Relaxed crystal structures

HgGa2Se4 (I-42m), relaxed in r2SCAN+rVV10:
{"group": "I-42m", "cell": {"a": 5.482, "c": 11.768}, "sites": [["Hg", "2a", 0, 0, 0], ["Ga", "4d", 0, 0.5, 0.25], ["Se", "8i", 0.218, 0.218, 0.373]]}

ZnGa2Se4 (P-42m), relaxed in r2SCAN+rVV10:
{"group": "P-42m", "cell": {"a": 5.435, "c": 5.589}, "sites": [["Zn", "1a", 0, 0, 0], ["Ga", "2f", 0.5, 0, 0.5], ["Se", "4n", 0.2675, 0.2675, 0.2371]]}

Be2GeSe4 (I-4), relaxed in r2SCAN:
{"group": "I-4", "cell": {"a": 5.235, "c": 10.55}, "sites": [["Ge", "2a", 0, 0, 0], ["Be", "2b", 0, 0, 0.5], ["Be", "2c", 0, 0.5, 0.25], ["Se", "8g", 0.2622, 0.2575, 0.1328]]}

HgB2Se4 (I-4), relaxed in r2SCAN:
{"group": "I-4", "cell": {"a": 5.616, "c": 9.065}, "sites": [["Hg", "2a", 0, 0, 0], ["B", "2b", 0, 0, 0.5], ["B", "2c", 0, 0.5, 0.25], ["Se", "8g", 0.2705, 0.3159, 0.14]]}
